Relaxed surfaces of Sr2Bi2Se5 (P-3m1)

Miller indices refer to the conventional cell with roughly a = 4.3 Å, c = 17.4 Å. A slab's termination, or an adsorbate's site, needn't be the most stable one. Unless it was free, the lattice is the bulk crystal's, which may come from another functional.

A (0001) slab (2 Bi, 5 Se and 2 Sr atoms), relaxed in r2SCAN+rVV10:
9
Lattice="4.2696 0 0 -2.1348 3.6976 0 0 0 29.5672" pbc="T T F"
Se 2.135 1.233 7.702
Bi 0 0 9.174
Se 0 2.465 11.097
Sr 2.135 1.233 12.934
Se 0 0 14.784
Sr 0 2.465 16.633
Se 2.135 1.233 18.47
Bi 0 0 20.393
Se 0 2.465 21.866
